Relaxed surfaces of LuTl3InAlCl18 (P21212)

Miller indices refer to the conventional cell with roughly a = 6.4 Å, b = 5.9 Å, c = 35.2 Å. A slab's termination, or an adsorbate's site, needn't be the most stable one. Unless it was free, the lattice is the bulk crystal's, which may come from another functional.

A (001) slab (2 Al, 36 Cl, 2 In, 2 Lu and 6 Tl atoms), relaxed in r2SCAN+rVV10:
48
Lattice="5.9464 0 0 0 6.4041 0 0 0 48.3193" pbc="T T F"
Cl 4.105 1.443 7.576
Cl 1.841 4.961 7.576
Al 2.973 0 8.554
Cl 1.61 1.027 10.043
Cl 4.336 5.377 10.043
Tl 2.973 0 12.027
Cl 4.449 2.095 12.148
Cl 1.497 4.309 12.148
Cl 1.503 1.109 13.917
Cl 4.443 5.295 13.917
Tl 2.973 3.202 14.054
Cl 4.503 2.034 15.823
Cl 1.443 4.37 15.823
In 0 3.202 17.543
Cl 1.456 1.164 17.63
Cl 4.49 5.24 17.63
Cl 4.506 2.134 19.371
Cl 1.44 4.27 19.371
Tl 0 0 19.488
Cl 1.45 1.016 21.407
Cl 4.496 5.389 21.407
Cl 4.456 2.126 23.214
Cl 1.491 4.278 23.214
Lu 0 0 23.302
Lu 2.973 3.202 25.017
Cl 1.482 1.076 25.105
Cl 4.464 5.328 25.105
Cl 4.423 2.187 26.913
Cl 1.523 4.218 26.913
Tl 2.973 3.202 28.831
Cl 1.533 1.068 28.948
Cl 4.414 5.336 28.948
Cl 4.429 2.038 30.69
Cl 1.517 4.366 30.69
In 2.973 0 30.776
Cl 1.53 1.168 32.496
Cl 4.416 5.236 32.496
Tl 0 0 34.266
Cl 4.476 2.093 34.402
Cl 1.47 4.311 34.402
Cl 1.476 1.107 36.171
Cl 4.47 5.297 36.171
Tl 0 3.202 36.293
Cl 4.584 2.175 38.277
Cl 1.363 4.229 38.277
Al 0 3.202 39.765
Cl 1.132 1.759 40.744
Cl 4.814 4.645 40.744

A (001) slab (4 Al, 72 Cl, 4 In, 4 Lu and 12 Tl atoms), relaxed in r2SCAN+rVV10 with the first 54 atoms held:
96
Lattice="5.9464 0 0 0 6.4041 0 0 0 83.4319" pbc="T T F"
Cl 4.455 2.126 23.215
Cl 1.491 4.278 23.215
Lu 0 0 23.301
Lu 2.973 3.202 25.018
Cl 1.482 1.076 25.105
Cl 4.465 5.328 25.105
Cl 4.423 2.186 26.914
Cl 1.523 4.218 26.914
Tl 2.973 3.202 28.833
Cl 1.532 1.068 28.951
Cl 4.414 5.336 28.951
Cl 4.429 2.038 30.692
Cl 1.517 4.366 30.692
In 2.973 0 30.778
Cl 1.53 1.169 32.497
Cl 4.416 5.235 32.497
Tl 0 0 34.267
Cl 4.476 2.093 34.4
Cl 1.47 4.311 34.4
Cl 1.476 1.106 36.172
Cl 4.47 5.298 36.172
Tl 0 3.202 36.29
Cl 4.58 2.171 38.27
Cl 1.366 4.233 38.27
Al 0 3.202 39.748
Cl 1.15 1.751 40.699
Cl 4.796 4.653 40.699
Cl 4.123 1.451 42.733
Cl 1.823 4.953 42.733
Al 2.973 0 43.684
Cl 1.607 1.031 45.162
Cl 4.339 5.373 45.162
Tl 2.973 0 47.142
Cl 4.45 2.096 47.259
Cl 1.497 4.309 47.259
Cl 1.503 1.109 49.032
Cl 4.444 5.295 49.032
Tl 2.973 3.202 49.165
Cl 4.503 2.033 50.935
Cl 1.443 4.371 50.935
Cl 1.456 1.164 52.74
In 0 3.202 52.654
Cl 4.49 5.24 52.74
Cl 4.506 2.134 54.481
Cl 1.441 4.271 54.481
Tl 0 0 54.599
Cl 1.45 1.016 56.518
Cl 4.497 5.388 56.518
Cl 4.455 2.126 58.327
Cl 1.491 4.278 58.327
Lu 0 0 58.414
Lu 2.973 3.202 60.131
Cl 1.482 1.076 60.217
Cl 4.465 5.328 60.217
Cl 4.105 1.443 7.576
Cl 1.841 4.961 7.576
Al 2.973 0 8.554
Cl 1.61 1.027 10.043
Cl 4.336 5.377 10.043
Tl 2.973 0 12.027
Cl 4.449 2.095 12.148
Cl 1.497 4.309 12.148
Cl 1.503 1.109 13.917
Cl 4.443 5.295 13.917
Tl 2.973 3.202 14.054
Cl 4.503 2.034 15.823
Cl 1.443 4.37 15.823
In 0 3.202 17.543
Cl 1.456 1.164 17.63
Cl 4.49 5.24 17.63
Cl 4.506 2.134 19.371
Cl 1.44 4.27 19.371
Tl 0 0 19.488
Cl 1.45 1.016 21.407
Cl 4.496 5.389 21.407
Cl 4.423 2.187 62.025
Cl 1.523 4.218 62.025
Tl 2.973 3.202 63.944
Cl 1.533 1.068 64.061
Cl 4.414 5.336 64.061
Cl 4.429 2.038 65.802
Cl 1.517 4.366 65.802
In 2.973 0 65.889
Cl 1.53 1.168 67.609
Cl 4.416 5.236 67.609
Tl 0 0 69.378
Cl 4.476 2.093 69.515
Cl 1.47 4.311 69.515
Cl 1.476 1.107 71.284
Cl 4.47 5.297 71.284
Tl 0 3.202 71.405
Cl 4.584 2.175 73.389
Cl 1.363 4.229 73.389
Al 0 3.202 74.878
Cl 1.132 1.759 75.856
Cl 4.814 4.645 75.856
